Relaxed structures: P6/mmm SrPd5(10-10) on F-43m SiC(110)

4 cells of SrPd5(10-10) on 7 of SiC(110), with [0001] along [001]; the film is strained by −0.1% and −0.9% in the plane and +0.7% along its normal. The learned potential PET-MAD placed the film on the substrate, for up to three pairs of terminations. DFT then relaxed up to 6 Å on each side of the interface, with the rest of the substrate held and the rest of the film rigid, and the same atoms of each slab alone.

The strained slab of P6/mmm SrPd5(10-10) alone (60 Pd and 12 Sr atoms), relaxed in r2SCAN+rVV10:
72
Lattice="0 4.3503 0 -21.5331 0 0 0 0 25.6" pbc="T T F"
Pd -18.454 1.826 6.693
Pd -13.069 1.826 6.707
Pd -7.689 1.826 6.705
Pd -2.308 1.826 6.694
Pd -19.778 4.001 7.29
Pd -17.124 4.001 7.288
Pd -14.396 4.002 7.29
Pd -11.742 4.002 7.288
Pd -9.016 4.002 7.291
Pd -6.361 4.002 7.289
Pd -3.636 4.001 7.29
Pd -0.984 4.001 7.285
Pd -21.146 1.826 7.913
Pd -15.761 1.827 7.927
Pd -10.379 1.827 7.93
Pd -4.998 1.825 7.931
Sr -18.454 1.828 9.622
Sr -13.072 1.841 9.629
Sr -7.689 1.826 9.628
Sr -2.304 1.817 9.622
Pd -21.149 4.001 9.598
Pd -15.762 4.003 9.598
Pd -10.382 4.002 9.598
Pd -4.999 4.001 9.599
Pd -21.147 1.827 11.171
Pd -15.765 1.826 11.169
Pd -10.381 1.826 11.168
Pd -4.998 1.826 11.168
Pd -19.802 4.002 11.937
Pd -17.109 4.001 11.94
Pd -14.419 4.002 11.937
Pd -11.726 4.001 11.94
Pd -9.035 4.002 11.937
Pd -6.343 4.001 11.94
Pd -3.652 4.002 11.937
Pd -0.96 4.001 11.94
Pd -18.458 1.827 12.721
Pd -13.075 1.827 12.721
Pd -7.691 1.827 12.721
Pd -2.308 1.827 12.721
Sr -21.149 1.836 14.261
Sr -15.766 1.836 14.261
Sr -10.383 1.836 14.261
Sr -4.999 1.836 14.261
Pd -18.455 4.003 14.27
Pd -13.072 4.003 14.27
Pd -7.689 4.003 14.27
Pd -2.305 4.003 14.27
Pd -18.458 1.827 15.794
Pd -13.074 1.827 15.794
Pd -7.691 1.827 15.794
Pd -2.308 1.827 15.794
Pd -19.801 4.003 16.612
Pd -17.112 4.003 16.615
Pd -14.417 4.003 16.612
Pd -11.728 4.003 16.615
Pd -9.034 4.003 16.612
Pd -6.345 4.003 16.615
Pd -3.651 4.003 16.612
Pd -0.962 4.003 16.615
Pd -21.148 1.828 17.393
Pd -15.765 1.828 17.393
Pd -10.382 1.828 17.393
Pd -4.999 1.828 17.393
Sr -18.454 1.831 18.806
Sr -13.071 1.831 18.806
Sr -7.687 1.831 18.806
Sr -2.304 1.831 18.806
Pd -21.148 4.004 18.953
Pd -15.764 4.004 18.953
Pd -10.381 4.004 18.953
Pd -4.998 4.004 18.953

The interface (84 C, 60 Pd, 84 Si and 12 Sr atoms), relaxed in r2SCAN+rVV10:
240
Lattice="0 4.3503 0 -21.5331 0 0 0 0 44.8" pbc="T T F"
C -18.459 1.129 6.797
C -15.383 1.129 6.797
C -12.307 1.129 6.797
C -9.231 1.129 6.797
C -6.155 1.129 6.797
C -3.079 1.129 6.797
C -0.002 1.129 6.797
Si -19.999 1.952 7.034
Si -16.923 1.952 7.034
Si -13.846 1.952 7.034
Si -10.77 1.952 7.034
Si -7.694 1.952 7.034
Si -4.618 1.952 7.034
Si -1.542 1.952 7.034
Si -18.458 0.003 8.265
Si -15.382 0.003 8.265
Si -12.306 0.003 8.265
Si -9.23 0.003 8.265
Si -6.154 0.003 8.265
Si -3.077 0.003 8.265
Si -0.001 0.003 8.265
C -19.997 3.291 8.303
C -16.921 3.291 8.303
C -13.845 3.291 8.303
C -10.768 3.291 8.303
C -7.692 3.291 8.303
C -4.616 3.291 8.303
C -1.54 3.291 8.303
C -18.459 1.085 9.848
C -15.382 1.085 9.848
C -12.306 1.085 9.848
C -9.23 1.085 9.848
C -6.154 1.085 9.848
C -3.078 1.085 9.848
C -0.002 1.085 9.848
Si -19.996 2.173 9.874
Si -16.92 2.173 9.874
Si -13.844 2.173 9.874
Si -10.768 2.173 9.874
Si -7.692 2.173 9.874
Si -4.616 2.173 9.874
Si -1.539 2.173 9.874
Si -18.458 0.003 11.388
Si -15.382 0.003 11.388
Si -12.306 0.003 11.388
Si -9.229 0.003 11.388
Si -6.153 0.003 11.388
Si -3.077 0.003 11.388
Si -0.001 0.003 11.388
C -19.997 3.267 11.392
C -16.921 3.267 11.392
C -13.844 3.267 11.392
C -10.768 3.267 11.392
C -7.692 3.267 11.392
C -4.616 3.267 11.392
C -1.54 3.267 11.392
C -18.457 1.088 12.927
C -15.381 1.088 12.927
C -12.305 1.088 12.927
C -9.229 1.088 12.927
C -6.152 1.088 12.927
C -3.076 1.088 12.927
C 0 1.088 12.927
Si -19.995 2.175 12.927
Si -16.919 2.175 12.927
Si -13.843 2.175 12.927
Si -10.767 2.175 12.927
Si -7.69 2.175 12.927
Si -4.614 2.175 12.927
Si -1.538 2.175 12.927
Si -18.457 0 14.465
Si -15.381 0 14.465
Si -12.305 0 14.465
Si -9.229 0 14.465
Si -6.152 0 14.465
Si -3.076 0 14.465
Si 0 0 14.465
C -19.995 3.263 14.465
C -16.919 3.263 14.465
C -13.843 3.263 14.465
C -10.767 3.263 14.465
C -7.69 3.263 14.465
C -4.614 3.263 14.465
C -1.538 3.263 14.465
C -18.457 1.088 16.003
C -15.381 1.088 16.003
C -12.305 1.088 16.003
C -9.229 1.088 16.003
C -6.152 1.088 16.003
C -3.076 1.088 16.003
C 0 1.088 16.003
Si -19.995 2.175 16.003
Si -16.919 2.175 16.003
Si -13.843 2.175 16.003
Si -10.767 2.175 16.003
Si -7.69 2.175 16.003
Si -4.614 2.175 16.003
Si -1.538 2.175 16.003
Si -18.457 0 17.541
Si -15.381 0 17.541
Si -12.305 0 17.541
Si -9.229 0 17.541
Si -6.152 0 17.541
Si -3.076 0 17.541
Si 0 0 17.541
C -19.995 3.263 17.541
C -16.919 3.263 17.541
C -13.843 3.263 17.541
C -10.767 3.263 17.541
C -7.69 3.263 17.541
C -4.614 3.263 17.541
C -1.538 3.263 17.541
C -18.457 1.087 19.076
C -15.382 1.09 19.076
C -12.304 1.091 19.084
C -9.228 1.094 19.087
C -6.154 1.091 19.083
C -3.075 1.09 19.076
C 0 1.087 19.076
Si -19.995 2.172 19.076
Si -16.921 2.176 19.079
Si -13.842 2.177 19.079
Si -10.77 2.182 19.094
Si -7.688 2.182 19.094
Si -4.614 2.177 19.079
Si -1.536 2.176 19.079
Si -12.312 0.005 20.622
Si -9.229 0 20.617
Si -6.145 0.005 20.622
C -19.995 3.252 20.607
C -16.925 3.256 20.62
C -13.845 3.262 20.61
C -10.771 3.266 20.648
C -7.687 3.267 20.648
C -4.612 3.262 20.61
C -1.532 3.255 20.62
Si -21.526 4.34 20.604
Si -18.464 4.34 20.604
Si -15.385 4.34 20.601
Si -3.072 4.34 20.601
C -21.52 1.099 22.147
C -18.471 1.099 22.147
C -15.393 1.107 22.139
C -3.065 1.106 22.139
C -12.324 1.119 22.173
C -9.228 1.138 22.168
C -6.134 1.118 22.173
Si -16.936 2.143 22.167
Si -1.522 2.143 22.167
Si -19.995 2.189 22.176
Si -13.865 2.193 22.177
Si -10.791 2.183 22.225
Si -7.666 2.183 22.224
Si -4.592 2.193 22.177
Si -18.444 4.213 23.543
Si -15.441 4.204 23.508
Si -9.228 4.189 23.463
Si -3.016 4.203 23.509
Si -0.014 4.213 23.543
C -16.936 3.227 23.622
C -1.522 3.226 23.622
Si -12.35 4.247 23.583
Si -6.108 4.246 23.583
C -19.995 3.311 23.663
C -13.89 3.307 23.652
C -10.769 3.296 23.718
C -7.688 3.295 23.716
C -4.568 3.307 23.652
Pd -17.059 4.243 25.532
Pd -1.401 4.243 25.532
Pd -11.478 4.22 25.688
Pd -6.989 4.221 25.686
Sr -19.998 1.904 25.879
Sr -14.462 1.989 25.88
Sr -4 1.988 25.881
Sr -9.233 2.075 25.892
Pd -17.253 1.994 27.27
Pd -1.211 1.994 27.27
Pd -11.851 1.991 27.381
Pd -6.614 1.991 27.38
Pd -21.357 4.172 27.93
Pd -18.639 4.172 27.93
Pd -15.929 4.177 28
Pd -13.242 4.173 27.993
Pd -5.223 4.173 27.992
Pd -2.535 4.177 27.999
Pd -10.578 4.176 28.193
Pd -7.886 4.176 28.191
Pd -19.999 2.012 28.865
Pd -14.619 2.01 28.902
Pd -3.845 2.01 28.901
Pd -9.232 2.01 28.985
Sr -17.315 1.996 30.393
Sr -11.947 1.996 30.447
Sr -6.517 1.996 30.447
Sr -1.149 1.996 30.393
Pd -19.999 4.179 30.366
Pd -14.609 4.178 30.395
Pd -3.856 4.178 30.395
Pd -9.232 4.179 30.475
Pd -19.999 1.998 31.972
Pd -14.616 1.998 31.972
Pd -9.232 1.998 31.972
Pd -3.849 1.998 31.972
Pd -21.342 4.172 32.757
Pd -18.652 4.173 32.754
Pd -15.959 4.172 32.757
Pd -13.268 4.173 32.754
Pd -10.576 4.172 32.757
Pd -7.885 4.173 32.754
Pd -5.193 4.172 32.757
Pd -2.502 4.173 32.754
Pd -17.309 1.997 33.523
Pd -11.926 1.997 33.523
Pd -6.543 1.997 33.523
Pd -1.159 1.997 33.523
Sr -20 2.002 35.082
Sr -14.617 2.002 35.082
Sr -9.234 2.002 35.082
Sr -3.85 2.002 35.082
Pd -17.304 4.173 35.081
Pd -11.921 4.173 35.081
Pd -6.538 4.173 35.081
Pd -1.155 4.173 35.081
Pd -17.304 1.997 36.757
Pd -11.92 1.997 36.757
Pd -6.537 1.997 36.757
Pd -1.154 1.997 36.757
Pd -21.325 4.172 37.401
Pd -18.666 4.171 37.4
Pd -15.941 4.172 37.401
Pd -13.283 4.171 37.4
Pd -10.558 4.172 37.401
Pd -7.9 4.171 37.4
Pd -5.175 4.172 37.401
Pd -2.517 4.171 37.4
Pd -19.997 1.996 38.029
Pd -14.614 1.996 38.029
Pd -9.231 1.996 38.029
Pd -3.848 1.996 38.029

The strained slab of P6/mmm SrPd5(10-10) alone (60 Pd and 12 Sr atoms), relaxed in r2SCAN+rVV10:
72
Lattice="0 4.3503 0 -21.5331 0 0 0 0 25.6" pbc="T T F"
Pd -17.309 4.175 6.631
Pd -11.925 4.175 6.631
Pd -6.541 4.175 6.631
Pd -1.161 4.175 6.631
Sr -20 2 6.808
Sr -14.618 2 6.808
Sr -9.235 2.002 6.808
Sr -3.851 2.003 6.807
Pd -17.309 1.999 8.201
Pd -11.926 2 8.201
Pd -6.543 1.999 8.201
Pd -1.159 2 8.201
Pd -21.348 4.175 8.982
Pd -18.651 4.175 8.985
Pd -15.965 4.175 8.983
Pd -13.268 4.175 8.984
Pd -10.582 4.175 8.983
Pd -7.885 4.175 8.984
Pd -5.198 4.175 8.984
Pd -2.502 4.175 8.985
Pd -20.001 1.999 9.834
Pd -14.617 1.999 9.834
Pd -9.234 1.999 9.834
Pd -3.851 1.999 9.834
Sr -17.31 2.002 11.336
Sr -11.926 2.003 11.336
Sr -6.543 2.003 11.336
Sr -1.16 2.002 11.336
Pd -20.002 4.174 11.333
Pd -14.618 4.174 11.334
Pd -9.234 4.174 11.333
Pd -3.851 4.174 11.334
Pd -20.002 1.999 12.891
Pd -14.619 1.999 12.891
Pd -9.236 1.999 12.891
Pd -3.852 1.999 12.891
Pd -21.346 4.173 13.676
Pd -18.655 4.174 13.673
Pd -15.962 4.173 13.676
Pd -13.272 4.174 13.673
Pd -10.579 4.173 13.676
Pd -7.888 4.174 13.673
Pd -5.196 4.173 13.676
Pd -2.505 4.174 13.673
Pd -17.312 1.999 14.442
Pd -11.929 1.999 14.442
Pd -6.546 1.999 14.442
Pd -1.163 1.999 14.442
Sr -20.003 2.003 16.001
Sr -14.62 2.003 16.001
Sr -9.237 2.003 16.001
Sr -3.854 2.003 16.001
Pd -17.308 4.174 16.001
Pd -11.924 4.174 16.001
Pd -6.541 4.174 16.001
Pd -1.158 4.174 16.001
Pd -17.307 1.998 17.677
Pd -11.924 1.998 17.677
Pd -6.54 1.998 17.677
Pd -1.157 1.998 17.677
Pd -21.328 4.173 18.32
Pd -18.67 4.173 18.319
Pd -15.945 4.173 18.32
Pd -13.287 4.173 18.319
Pd -10.561 4.173 18.32
Pd -7.903 4.173 18.319
Pd -5.178 4.173 18.32
Pd -2.52 4.173 18.319
Pd -20.001 1.997 18.948
Pd -14.617 1.997 18.948
Pd -9.234 1.997 18.948
Pd -3.851 1.997 18.948
